Relaxed point defects in Li6Nb2O7 (P-1)

Each is one defect in a periodic cell, named by the atoms that it adds and removes. Nearby atoms may have rearranged, and its site needn't be the most stable one. Unless it was free, the lattice is the bulk crystal's, which may come from another functional.

Nb in place of one O atom (Li36Nb13O41, charge +6, atomic moments summing to 0.8 μB), loosely relaxed in r2SCAN:
90
Lattice="5.9267 -5.0995 5.6164 7.2183 -5.0143 -5.5396 2.3148 10.2467 0.1424" pbc="T T T"
Nb 6.742 -3.194 -4.907
O 9.298 2.552 -4.188
Li 7.047 -0.633 -3.688
Li 8.282 4.462 -3.637
O 6.808 1.265 -3.473
O 7.772 6.324 -3.367
Nb 8.852 -2.67 -3.23
Li 4.653 -2.203 -3.181
Li 10.586 -0.613 -3.108
Li 10.932 3.01 -3.055
Li 5.962 2.98 -3.01
Li 8.562 2.138 -2.376
Li 6.662 -3.343 -2.302
O 10.874 -6.197 -1.875
O 6.758 -1.317 -1.933
O 11.948 -1.006 -1.876
O 7.852 3.899 -1.862
Li 10.436 -4.365 -1.606
Li 6.24 0.841 -1.645
Li 11.535 0.976 -1.569
Li 7.189 5.741 -1.603
O 4.195 -2.46 -1.256
O 9.352 -2.287 -1.158
O 5.311 2.57 -1.204
O 10.528 2.792 -1.147
Li 3.292 -0.604 -1.015
Li 4.425 4.421 -1.023
Li 8.35 -0.559 -0.881
Li 12.526 -5.702 -0.813
O 2.797 1.275 -0.798
Li 9.582 4.605 -0.828
Li 13.593 -0.385 -0.742
O 7.87 1.279 -0.697
O 3.953 6.59 -0.692
O 11.929 -3.538 -0.622
O 13.047 1.525 -0.572
O 6.741 -3.683 -0.52
Nb 10.005 -6.957 -0.367
Nb 3.021 8.455 -0.416
Nb 5.831 -1.721 -0.314
Nb 11.044 -1.604 -0.301
Nb 1.964 3.226 -0.189
Nb 7.131 3.193 -0.242
O 9.203 -4.995 0.031
O 5.081 -0.023 0.12
O 10.32 0.119 0.109
O 6.348 5.167 0.149
O 2.345 10.191 0.123
Nb 8.425 -3.296 0.536
Nb 13.564 -3.251 0.545
Nb 4.191 1.984 0.51
Nb 9.434 2.008 0.504
Nb 5.546 6.863 0.613
O 2.331 -1.503 0.701
Li 1.892 0.339 0.721
O 3.834 4.002 0.71
O 7.5 -1.381 0.818
Li 3.002 5.768 0.752
O 11.505 -6.382 0.879
O 12.661 -1.309 0.871
Li 5.879 -4.471 1.03
Li 11.019 -4.422 1.043
O 8.702 3.914 0.959
Li 6.947 0.645 1.083
Li 12.194 0.777 1.148
O 4.865 -2.669 1.363
O 10.122 -2.568 1.387
O 6.131 2.504 1.456
O 11.272 2.637 1.462
Li 7.993 -5.841 1.767
Li 3.864 -0.761 1.822
Li 5.407 4.338 1.759
Li 9.117 -0.655 1.873
O 7.628 -3.845 2.12
O 3.248 1.101 2.077
O 8.734 1.294 2.111
O 4.537 6.241 2.085
Li 7.862 2.976 2.526
Li 7.109 -1.991 2.733
Li 10.562 2.206 3.22
Li 4.613 -2.823 3.308
Li 9.544 -2.85 3.309
Li 5.587 2.29 3.29
O 8.698 -1.178 3.615
O 9.826 3.982 3.686
Li 7.124 -4.255 3.889
Li 8.306 0.658 3.865
O 6.141 -2.48 4.428
O 7.245 2.734 4.358
O 7.119 0.121 5.55

Nb in place of one O atom (Li36Nb13O41, charge +8, atomic moments summing to 0.8 μB), loosely relaxed in r2SCAN:
90
Lattice="5.9267 -5.0995 5.6164 7.2183 -5.0143 -5.5396 2.3148 10.2467 0.1424" pbc="T T T"
O 9.289 2.55 -4.188
Li 6.982 -0.613 -3.692
Li 8.296 4.452 -3.651
O 6.787 1.268 -3.471
O 7.814 6.339 -3.373
Nb 8.895 -2.58 -3.238
Li 4.646 -2.193 -3.185
Li 10.66 -0.522 -3.105
Li 10.927 2.999 -3.064
Li 5.939 2.975 -3.019
Li 8.6 2.144 -2.362
Li 6.706 -3.353 -2.279
O 10.858 -6.18 -1.883
O 6.764 -1.32 -1.939
O 11.971 -1.013 -1.88
O 7.861 3.91 -1.868
Li 6.268 0.822 -1.651
Li 10.429 -4.342 -1.612
Li 11.564 0.979 -1.561
Li 7.196 5.758 -1.591
O 4.205 -2.467 -1.251
O 9.357 -2.318 -1.177
O 5.307 2.548 -1.192
O 10.531 2.785 -1.156
Li 3.293 -0.608 -1.011
Li 4.414 4.447 -1.024
Li 8.36 -0.558 -0.857
Li 12.488 -5.661 -0.833
Li 13.607 -0.38 -0.755
O 2.827 1.343 -0.755
Li 9.588 4.608 -0.809
O 7.884 1.286 -0.704
O 3.944 6.591 -0.692
O 11.933 -3.536 -0.614
O 13.075 1.55 -0.559
O 6.733 -3.681 -0.502
Nb 9.968 -6.941 -0.391
Nb 3.024 8.455 -0.423
Nb 5.835 -1.741 -0.318
Nb 11.051 -1.601 -0.317
Nb 7.147 3.202 -0.269
Nb 1.905 3.252 -0.199
O 9.198 -4.997 0.036
O 5.102 -0.019 0.145
O 10.326 0.113 0.082
O 6.329 5.155 0.15
Nb 4.284 1.95 0.504
Nb 9.444 1.987 0.518
Nb 8.424 -3.293 0.559
Nb 13.553 -3.235 0.565
Nb 5.543 6.858 0.617
Nb 12.637 -8.287 0.701
O 2.324 -1.507 0.699
O 3.792 3.923 0.684
Li 2.989 5.792 0.739
O 7.499 -1.394 0.811
Li 1.881 0.337 0.762
O 11.502 -6.418 0.853
O 12.661 -1.317 0.864
Li 5.872 -4.487 1.049
Li 11.003 -4.419 1.034
O 8.694 3.893 0.967
Li 6.977 0.62 1.089
Li 12.196 0.784 1.147
O 4.857 -2.673 1.363
O 10.111 -2.545 1.383
O 6.108 2.459 1.445
O 11.272 2.624 1.454
Li 7.996 -5.851 1.771
Li 3.867 -0.77 1.82
Li 5.44 4.32 1.76
Li 9.104 -0.676 1.887
O 7.643 -3.846 2.142
O 3.262 1.146 2.053
O 8.724 1.269 2.106
O 4.512 6.206 2.067
Li 7.861 2.96 2.523
Li 7.058 -1.995 2.709
Li 10.576 2.204 3.226
Li 9.515 -2.863 3.294
Li 4.597 -2.817 3.305
Li 5.603 2.275 3.308
O 8.628 -1.2 3.646
O 9.848 3.992 3.7
Li 7.131 -4.27 3.898
Li 8.267 0.674 3.864
O 6.141 -2.47 4.43
O 7.265 2.727 4.359
O 7.095 0.115 5.558
O 8.266 5.104 5.731

Nb in place of one O atom (Li36Nb13O41, charge -2, atomic moments summing to 0.9 μB), loosely relaxed in r2SCAN:
90
Lattice="5.9267 -5.0995 5.6164 7.2183 -5.0143 -5.5396 2.3148 10.2467 0.1424" pbc="T T T"
O 8.43 0.058 -5.031
O 8.101 -2.878 -4.157
O 9.326 2.72 -4.134
Li 8.352 4.517 -3.684
O 5.552 -3.796 -3.566
Li 7.138 -0.485 -3.629
O 6.771 1.399 -3.367
Nb 10.42 -0.842 -3.122
Li 9.443 -3.18 -3.033
Li 4.874 -2.04 -3.036
Li 5.889 3.034 -2.968
Li 10.932 2.958 -3.004
Li 7.109 -2.928 -2.523
Li 8.539 2.141 -2.418
O 10.774 -6.34 -1.973
O 6.521 -1.173 -1.987
O 12.082 -1.081 -1.896
O 7.955 3.983 -1.878
Li 10.566 -4.541 -1.574
O 9.314 -2.015 -1.637
Li 6.192 0.811 -1.544
Li 11.426 0.927 -1.464
Li 7.436 5.919 -1.541
O 4.115 -2.437 -1.279
O 10.478 2.748 -1.165
O 5.327 2.738 -1.137
Li 7.417 -5.575 -0.881
Li 8.547 -0.383 -0.861
Li 4.44 4.515 -0.862
O 6.758 -3.779 -0.82
O 3.902 6.393 -0.843
Li 3.5 -0.493 -0.742
Li 13.609 -0.489 -0.734
O 7.857 1.355 -0.709
O 13.022 1.366 -0.698
Li 12.683 -5.603 -0.596
O 11.906 -3.795 -0.613
O 2.782 1.313 -0.623
Nb 10.025 -6.908 -0.321
Nb 7.191 3.332 -0.258
Nb 3.197 8.348 -0.303
Nb 6.057 -1.832 -0.235
Nb 11.06 -1.846 -0.192
O 9.239 -4.947 -0.073
Nb 2.069 3.233 -0.028
O 5.207 0.049 0.13
O 10.334 0.13 0.067
O 6.345 5.188 0.147
Nb 8.446 -2.985 0.295
Nb 12.268 -8.27 0.368
Nb 9.452 2.02 0.472
Nb 5.383 7.067 0.461
Nb 13.394 -3.015 0.584
Nb 4.304 2.091 0.639
Li 1.608 0.468 0.669
Li 2.808 6.029 0.741
O 11.589 -6.261 0.914
Li 5.936 -4.385 0.908
O 2.369 -1.245 0.91
O 7.656 -1.102 0.888
Li 10.9 -4.415 1.042
O 12.683 -1.117 1.043
Li 6.915 0.691 0.977
O 8.771 3.984 0.971
Li 12.074 0.7 1.079
O 4.958 -2.642 1.327
O 6.27 2.609 1.475
O 11.318 2.606 1.458
O 10.207 -2.508 1.586
Li 8.005 -5.64 1.761
Li 4.039 -0.717 1.775
Li 5.681 4.467 1.842
Li 9.187 -0.615 1.907
O 7.683 -3.735 2.007
O 4.267 5.946 1.967
O 8.747 1.315 2.105
O 3.859 1.094 2.295
Li 7.949 2.982 2.616
Li 7.137 -2.012 2.714
Li 4.584 -2.816 3.166
Li 5.47 2.123 3.224
Li 9.467 -2.816 3.34
Li 10.719 2.334 3.267
O 9.835 4.002 3.683
Li 7.19 -4.297 3.808
O 8.598 -1.137 3.773
Li 8.3 0.75 3.848
O 6.065 -2.44 4.338
O 7.253 2.513 4.415
O 8.156 5.129 5.617

O in place of one Li atom (Li35Nb12O43, charge +1), loosely relaxed in r2SCAN:
90
Lattice="5.9267 -5.0995 5.6164 7.2183 -5.0143 -5.5396 2.3148 10.2467 0.1424" pbc="T T T"
O 8.286 0.007 -5.317
O 8.15 -2.721 -4.251
O 9.32 2.492 -4.119
Li 7.124 -0.662 -3.772
Li 10.142 0.353 -3.794
Li 8.307 4.334 -3.664
O 5.573 -3.933 -3.584
O 6.618 1.226 -3.522
Li 5.795 2.978 -3.22
Li 4.972 -2.143 -3.053
Li 11.229 3.094 -2.932
Li 7.786 -2.81 -2.382
Li 8.825 2.13 -2.251
O 6.701 -1.244 -2.017
O 9.901 -0.22 -1.952
O 10.694 -6.202 -1.92
Li 10.407 -4.203 -1.752
O 12.288 -1.069 -1.825
O 8.013 3.925 -1.85
Li 6.184 0.832 -1.661
Li 11.52 0.929 -1.653
Li 7.488 5.862 -1.588
O 4.152 -2.424 -1.301
O 5.309 2.688 -1.276
O 9.315 -2.658 -1.231
Li 8.247 -0.4 -1.207
O 10.511 2.772 -1.116
Li 3.383 -0.568 -0.858
O 4.009 6.386 -0.857
Li 12.461 -5.718 -0.796
O 6.724 -3.807 -0.77
O 2.743 1.273 -0.761
Li 4.582 4.556 -0.814
Li 9.561 4.618 -0.763
O 11.922 -3.604 -0.677
Nb 10.794 -1.402 -0.698
Li 13.686 -0.67 -0.7
O 7.849 1.328 -0.697
O 13.059 1.541 -0.519
Nb 9.842 -6.766 -0.284
Nb 5.998 -1.849 -0.315
Nb 2.028 3.219 -0.251
Nb 7.17 3.262 -0.264
Nb 3.186 8.21 -0.257
O 5.17 0.041 -0.016
O 6.338 5.162 0.1
O 9.129 -5.056 0.166
Nb 12.425 -8.481 0.448
Nb 4.301 1.949 0.444
Nb 13.474 -3.24 0.534
Nb 8.263 -3.104 0.479
O 10.488 0.131 0.494
Nb 5.465 6.997 0.475
Nb 9.418 1.96 0.591
O 11.534 -6.511 0.797
O 12.732 -1.386 0.835
O 2.407 -1.286 0.826
O 3.669 3.91 0.778
Li 5.755 -4.482 0.912
Li 10.899 -4.166 0.938
O 7.558 -1.175 0.879
Li 1.972 0.569 1.018
Li 6.91 0.64 0.951
O 8.698 3.921 1.001
Li 12.167 0.692 1.137
O 5.001 -2.599 1.326
O 10.091 -2.429 1.303
O 6.161 2.532 1.397
O 11.281 2.611 1.498
Li 4.04 -0.738 1.747
Li 7.927 -5.763 1.841
Li 9.171 -0.667 1.841
Li 5.217 4.397 1.842
O 3.667 1.165 2.03
O 7.591 -3.828 2.112
O 8.612 1.278 2.131
O 4.803 6.394 2.161
Li 6.843 -2.09 2.631
Li 7.829 2.97 2.62
Li 4.328 -2.902 3.155
Li 9.442 -2.873 3.171
Li 5.497 2.164 3.2
Li 10.776 2.31 3.299
O 8.522 -1.233 3.659
O 9.801 3.928 3.779
Li 7.138 -4.395 3.874
Li 8.297 0.718 3.94
O 6.041 -2.541 4.339
O 7.309 2.448 4.417
O 8.192 5.028 5.739

O in place of one Li atom (Li35Nb12O43, charge +3), loosely relaxed in r2SCAN:
90
Lattice="5.9267 -5.0995 5.6164 7.2183 -5.0143 -5.5396 2.3148 10.2467 0.1424" pbc="T T T"
O 8.399 0.149 -5.435
O 8.123 -2.464 -4.266
O 9.36 2.577 -4.135
Li 7.219 -0.689 -3.75
O 5.569 -3.826 -3.594
O 6.778 1.286 -3.492
Li 8.929 4.694 -3.367
Li 4.847 -2.115 -3.161
Li 6.203 3.108 -2.971
Li 11.22 3.617 -2.858
O 8.225 -4.919 -2.708
Li 7.777 -3.104 -2.392
Li 8.845 2.332 -2.278
Li 9.9 -4.299 -1.965
O 6.738 -1.164 -1.978
O 10.737 -6.196 -1.898
O 12.004 -1.004 -1.859
O 7.904 3.981 -1.875
Li 6.32 0.885 -1.679
Li 11.521 0.942 -1.601
Li 7.489 5.929 -1.568
O 4.218 -2.392 -1.326
Li 7.38 -5.453 -1.196
O 5.352 2.73 -1.231
O 9.336 -2.382 -1.13
O 10.526 2.733 -1.098
Li 12.399 -5.622 -0.86
Li 3.279 -0.469 -0.898
Li 8.4 -0.543 -0.945
O 2.781 1.365 -0.783
Li 4.631 4.617 -0.814
O 3.971 6.438 -0.752
Li 13.65 -0.563 -0.732
O 7.91 1.364 -0.709
O 6.773 -3.583 -0.572
O 11.937 -3.54 -0.581
O 13.068 1.574 -0.517
Nb 5.835 -1.691 -0.406
Nb 11.016 -1.639 -0.41
Nb 9.861 -6.813 -0.336
Nb 2.041 3.264 -0.294
Nb 3.225 8.354 -0.272
Nb 7.19 3.334 -0.221
O 5.189 0.083 -0.024
O 10.284 0.085 0.093
O 6.379 5.236 0.131
O 9.163 -5.017 0.219
Nb 12.479 -8.384 0.481
Nb 4.296 2.016 0.472
Nb 8.395 -3.222 0.593
Nb 13.611 -3.188 0.561
Nb 9.429 2 0.575
Nb 5.448 7.064 0.587
O 2.516 -1.216 0.748
O 11.508 -6.414 0.793
O 7.523 -1.336 0.792
O 12.631 -1.326 0.84
O 3.665 3.964 0.765
Li 5.783 -4.414 0.964
Li 11.067 -4.347 1.041
Li 6.958 0.693 0.993
Li 12.208 0.706 1.138
O 8.707 3.929 1.058
Li 3.042 5.712 1.095
O 4.977 -2.514 1.337
Li 1.869 0.564 1.293
O 10.076 -2.538 1.423
O 6.171 2.583 1.418
O 11.294 2.59 1.495
Li 7.94 -5.787 1.849
Li 4.045 -0.688 1.801
Li 5.187 4.44 1.838
Li 9.08 -0.651 1.855
O 7.539 -3.823 2.138
O 3.79 1.218 2.087
O 8.632 1.243 2.111
O 4.696 6.406 2.159
Li 6.806 -2.068 2.593
Li 7.761 2.95 2.601
Li 5.28 2.135 3.129
Li 4.418 -2.841 3.194
Li 9.634 -2.771 3.289
Li 10.749 2.282 3.31
O 8.554 -1.186 3.619
O 9.936 3.972 3.783
Li 7.129 -4.335 3.922
Li 8.293 0.758 3.942
O 6.049 -2.451 4.332
O 7.292 2.653 4.432
O 5.932 -5.089 5.54

O in place of one Li atom (Li35Nb12O43, charge -1), loosely relaxed in r2SCAN:
90
Lattice="5.9267 -5.0995 5.6164 7.2183 -5.0143 -5.5396 2.3148 10.2467 0.1424" pbc="T T T"
O 8.165 -2.463 -4.29
O 9.399 2.589 -4.162
Li 7.293 -0.627 -3.78
O 5.569 -3.758 -3.568
O 6.786 1.343 -3.506
Li 8.899 4.75 -3.443
Li 4.978 -2.033 -3.057
Li 6.269 3.144 -2.928
Li 11.219 3.597 -2.788
O 8.222 -4.932 -2.687
Li 7.796 -3.108 -2.422
Li 8.843 2.341 -2.34
O 6.725 -1.159 -1.983
O 10.728 -6.256 -1.895
Li 9.941 -4.339 -1.932
O 7.902 3.982 -1.873
O 11.993 -1.07 -1.842
Li 6.348 0.865 -1.712
Li 11.46 0.878 -1.587
Li 7.53 5.935 -1.563
O 4.219 -2.371 -1.302
Li 7.451 -5.558 -1.176
O 5.343 2.739 -1.238
O 9.293 -2.425 -1.079
O 10.474 2.667 -1.109
Li 3.261 -0.48 -0.903
Li 12.476 -5.571 -0.819
Li 8.539 -0.577 -0.83
O 2.786 1.368 -0.834
Li 4.621 4.627 -0.812
O 3.957 6.447 -0.772
O 11.865 -3.743 -0.714
Li 13.699 -0.451 -0.676
O 7.888 1.336 -0.716
O 6.748 -3.581 -0.567
O 13.042 1.369 -0.642
Nb 5.883 -1.679 -0.364
Nb 10.013 -6.95 -0.269
Nb 11.18 -1.768 -0.306
Nb 2.014 3.274 -0.267
Nb 7.198 3.323 -0.215
Nb 3.19 8.386 -0.213
O 5.186 0.097 -0.037
O 6.38 5.243 0.116
O 10.257 0.057 0.176
O 9.16 -5.069 0.251
Nb 12.298 -8.224 0.431
Nb 4.273 2.012 0.447
Nb 8.47 -3.308 0.534
Nb 13.443 -3.051 0.468
Nb 9.442 1.985 0.515
Nb 5.426 7.076 0.578
O 7.511 -1.319 0.809
O 2.513 -1.192 0.757
O 3.661 3.984 0.756
O 11.583 -6.256 0.923
Li 5.808 -4.396 0.958
Li 11.079 -4.411 1.044
O 12.694 -1.137 0.989
Li 6.977 0.701 0.996
Li 2.918 5.747 0.965
Li 12.13 0.677 1.114
O 8.709 3.939 1.055
Li 1.693 0.575 1.232
O 4.965 -2.495 1.338
O 6.161 2.588 1.416
O 10.116 -2.605 1.454
O 11.294 2.545 1.504
Li 7.936 -5.782 1.849
Li 4 -0.693 1.829
Li 9.112 -0.624 1.819
Li 5.145 4.443 1.868
O 7.516 -3.821 2.115
O 3.781 1.209 2.062
O 8.605 1.263 2.104
O 4.716 6.388 2.156
Li 6.896 -2.072 2.602
Li 7.792 2.948 2.599
Li 5.212 2.112 3.093
Li 4.4 -2.872 3.16
Li 9.613 -2.755 3.28
Li 10.728 2.308 3.311
O 8.57 -1.188 3.601
O 9.929 3.971 3.785
Li 7.087 -4.336 3.944
Li 8.258 0.745 3.951
O 6.044 -2.404 4.302
O 7.277 2.714 4.41
O 5.935 -5.055 5.54
O 7.107 0.07 5.66

O in place of one Li atom (Li35Nb12O43, charge -3), loosely relaxed in r2SCAN:
90
Lattice="5.9267 -5.0995 5.6164 7.2183 -5.0143 -5.5396 2.3148 10.2467 0.1424" pbc="T T T"
O 8.32 0.097 -5.344
O 8.127 -2.597 -4.23
O 9.328 2.565 -4.141
Li 7.156 -0.559 -3.764
Li 8.305 4.539 -3.698
O 5.45 -3.827 -3.576
O 6.708 1.356 -3.453
Li 4.665 -2.156 -3.085
Li 5.826 2.992 -3.047
Li 11.345 3.167 -2.854
Li 7.859 -2.658 -2.38
Li 8.672 2.31 -2.379
O 10.616 -6.24 -1.96
O 6.818 -1.132 -1.937
O 7.939 4.002 -1.873
O 11.997 -1.066 -1.82
Li 10.244 -4.213 -1.69
Li 6.271 0.797 -1.626
Li 11.451 0.841 -1.603
Li 7.473 5.909 -1.601
O 4.119 -2.318 -1.283
O 5.276 2.747 -1.237
Li 12.597 -5.482 -1.076
O 9.305 -2.425 -1.147
O 10.432 2.787 -1.146
Li 4.444 4.599 -0.856
O 6.738 -3.761 -0.808
Li 3.409 -0.5 -0.751
Li 8.511 -0.479 -0.819
O 2.699 1.293 -0.762
O 7.879 1.374 -0.799
Li 13.624 -0.468 -0.699
Li 9.66 4.647 -0.714
O 3.85 6.434 -0.734
O 11.748 -3.757 -0.623
O 12.989 1.392 -0.642
Nb 9.986 -6.881 -0.274
Nb 6.009 -1.78 -0.309
Nb 11.142 -1.776 -0.3
Nb 7.12 3.311 -0.263
Nb 1.975 3.26 -0.216
Nb 3.127 8.371 -0.208
O 5.149 0.116 -0.029
O 6.315 5.245 0.013
O 9.096 -5.029 0.138
O 10.257 0.132 0.07
O 15.374 0.122 0.27
Nb 9.378 2.005 0.449
Nb 12.228 -8.211 0.458
Nb 8.244 -3.107 0.474
Nb 13.372 -3.091 0.496
Nb 4.232 1.997 0.472
Nb 5.422 7.092 0.463
O 2.381 -1.205 0.833
O 7.631 -1.136 0.824
O 3.605 3.98 0.803
Li 5.72 -4.426 0.864
Li 2.88 5.74 0.935
O 11.475 -6.269 1.022
Li 10.862 -4.409 1.003
O 12.641 -1.135 1.021
Li 1.804 0.624 0.965
Li 12.026 0.709 1.046
O 8.688 3.985 0.963
O 4.994 -2.594 1.291
Li 6.77 0.588 1.267
O 6.111 2.66 1.385
O 10.113 -2.49 1.455
O 11.243 2.574 1.484
Li 7.929 -5.72 1.794
Li 9.138 -0.615 1.852
Li 5.085 4.418 1.888
Li 4.461 -0.488 2.004
O 3.521 1.263 2.04
O 7.568 -3.772 2.131
O 8.764 1.357 2.147
O 4.723 6.409 2.122
Li 7.85 3.016 2.639
Li 6.807 -1.64 2.68
O 6.086 0.071 2.876
Li 4.406 -2.832 3.132
Li 5.415 1.799 3.108
Li 9.335 -2.891 3.193
Li 10.322 2.182 3.175
O 8.598 -1.217 3.697
Li 7.73 0.6 3.735
O 9.668 3.945 3.709
Li 7.029 -4.303 3.908
O 6.022 -2.508 4.359
O 7.186 2.672 4.442

O in place of one Li atom (Li35Nb12O43, charge +2, atomic moments summing to 0.9 μB), loosely relaxed in r2SCAN:
90
Lattice="5.9267 -5.0995 5.6164 7.2183 -5.0143 -5.5396 2.3148 10.2467 0.1424" pbc="T T T"
O 8.153 -2.445 -4.278
O 9.371 2.579 -4.16
Li 7.266 -0.689 -3.73
O 5.553 -3.788 -3.594
O 6.837 1.323 -3.459
Li 8.93 4.782 -3.395
Li 4.885 -2.064 -3.098
Li 6.2 3.119 -2.963
Li 11.226 3.593 -2.799
O 8.224 -4.94 -2.705
Li 7.779 -3.121 -2.435
Li 8.853 2.351 -2.297
Li 9.891 -4.372 -1.961
O 6.744 -1.149 -1.964
O 10.752 -6.233 -1.891
O 11.94 -1.048 -1.877
O 7.869 3.987 -1.892
Li 6.313 0.885 -1.671
Li 11.472 0.938 -1.625
Li 7.548 5.94 -1.586
O 4.231 -2.378 -1.3
Li 7.466 -5.545 -1.171
O 5.342 2.717 -1.229
O 9.324 -2.401 -1.122
O 10.484 2.664 -1.112
Li 12.405 -5.566 -0.866
Li 8.406 -0.553 -0.901
Li 3.294 -0.484 -0.902
Li 4.574 4.601 -0.851
O 2.788 1.357 -0.789
Li 13.62 -0.493 -0.729
O 7.884 1.352 -0.698
O 3.968 6.523 -0.707
O 6.767 -3.585 -0.564
O 11.964 -3.548 -0.579
O 13.037 1.368 -0.638
Nb 5.886 -1.683 -0.38
Nb 10.999 -1.659 -0.394
Nb 10.014 -6.948 -0.279
Nb 3.141 8.49 -0.291
Nb 2.02 3.24 -0.249
Nb 7.188 3.317 -0.236
O 5.182 0.069 -0.007
O 10.248 0.041 0.108
O 1.208 5.205 0.08
O 6.376 5.254 0.127
O 9.167 -5.035 0.228
Nb 12.292 -8.199 0.429
Nb 4.288 2.005 0.481
Nb 9.445 2.024 0.518
Nb 8.431 -3.316 0.576
Nb 13.611 -3.175 0.571
Nb 5.508 7.011 0.591
O 2.48 -1.274 0.718
O 7.509 -1.336 0.806
O 12.613 -1.33 0.843
O 3.673 3.969 0.757
O 11.581 -6.239 0.91
Li 5.833 -4.422 0.976
Li 6.977 0.7 1.021
O 8.711 3.939 1.038
Li 3.056 5.747 1.044
Li 11.082 -4.36 1.059
Li 12.21 0.661 1.137
Li 1.724 0.599 1.241
O 4.947 -2.548 1.334
O 10.082 -2.564 1.429
O 6.171 2.595 1.42
O 11.303 2.57 1.503
Li 7.971 -5.81 1.822
Li 3.999 -0.694 1.817
Li 9.064 -0.649 1.855
Li 5.163 4.412 1.856
O 7.527 -3.826 2.137
O 3.801 1.207 2.101
O 8.662 1.261 2.106
O 4.696 6.377 2.133
Li 6.891 -2.045 2.62
Li 7.776 2.94 2.576
Li 5.255 2.135 3.128
Li 4.428 -2.87 3.181
Li 9.618 -2.755 3.293
Li 10.724 2.285 3.306
O 8.572 -1.171 3.639
O 9.931 3.988 3.762
Li 7.091 -4.286 3.941
Li 8.323 0.756 3.927
O 6.053 -2.421 4.31
O 7.305 2.723 4.428
O 8.232 5.16 5.668

O in place of one Nb atom (Li36Nb11O43, charge +1), loosely relaxed in r2SCAN:
90
Lattice="5.9267 -5.0995 5.6164 7.2183 -5.0143 -5.5396 2.3148 10.2467 0.1424" pbc="T T T"
O 8.398 0.16 -5.451
O 8.252 -2.536 -4.202
O 9.415 2.552 -4.133
Li 7.262 -0.557 -3.784
Li 8.461 4.603 -3.575
O 6.797 1.29 -3.527
O 5.828 -3.721 -3.413
Li 4.88 -2.087 -3.059
Li 5.708 2.854 -3.126
Li 11.049 3.018 -2.858
Li 10.077 -2.079 -2.793
Li 8.367 2.308 -2.531
Li 7.509 -2.884 -2.402
O 11.672 -1.217 -2.139
O 10.663 -6.234 -1.89
O 6.771 -1.109 -1.934
Li 6.409 0.829 -1.702
O 8.054 4.119 -1.735
Li 10.383 -4.239 -1.618
Li 11.486 0.612 -1.619
Li 7.55 6.012 -1.544
O 9.112 -2.671 -1.27
O 4.211 -2.35 -1.247
O 5.387 2.809 -1.195
O 10.465 2.755 -1.063
Li 3.255 -0.529 -0.917
Li 4.388 4.583 -0.917
O 12.206 -1.281 -0.754
Li 8.668 -0.784 -0.842
Li 13.867 -0.412 -0.807
Li 12.596 -5.62 -0.714
O 11.968 -3.875 -0.661
O 2.722 1.302 -0.747
Li 9.64 4.555 -0.652
O 3.942 6.428 -0.707
O 6.679 -3.592 -0.557
O 13.054 1.343 -0.63
O 7.895 1.589 -0.607
Nb 10.022 -6.979 -0.279
Nb 5.926 -1.683 -0.324
Nb 1.986 3.292 -0.25
Nb 7.053 3.498 -0.255
Nb 3.166 8.345 -0.182
O 0.008 -0.003 -0.006
O 5.201 0.118 -0.011
O 10.132 0.098 0.052
O 6.314 5.245 0.138
O 9.106 -5.12 0.202
Nb 13.26 -2.918 0.36
Nb 4.287 1.987 0.444
Nb 12.293 -8.246 0.465
Nb 8.575 -3.286 0.479
Nb 9.609 1.811 0.521
Li 11.929 -0.021 0.619
Nb 5.441 7.123 0.574
O 7.573 -1.339 0.797
O 11.559 -6.301 0.95
O 2.415 -1.188 0.868
Li 1.77 0.638 0.932
O 3.605 3.945 0.867
Li 5.881 -4.291 1.049
Li 7.01 0.78 1.002
O 8.648 3.797 0.959
Li 2.838 5.743 0.98
Li 11.103 -4.424 1.079
O 4.98 -2.434 1.389
O 12.899 -1.339 1.399
O 6.16 2.589 1.41
O 11.24 2.497 1.517
O 10.016 -2.729 1.581
Li 5.167 4.465 1.809
Li 7.876 -5.777 1.857
Li 3.945 -0.678 1.876
Li 9.114 -0.729 1.859
O 7.496 -3.856 2.095
O 8.705 1.237 2.138
O 3.667 1.261 2.081
O 4.82 6.411 2.203
Li 6.716 -2.157 2.528
Li 7.812 2.885 2.553
Li 4.277 -2.9 3.138
Li 9.078 -3.033 3.173
Li 5.264 2.144 3.184
Li 10.556 2.209 3.284
O 8.636 -1.21 3.672
O 9.878 3.936 3.799
Li 7.045 -4.382 3.931
Li 8.194 0.763 3.997
O 6.053 -2.427 4.366
O 7.333 2.622 4.396
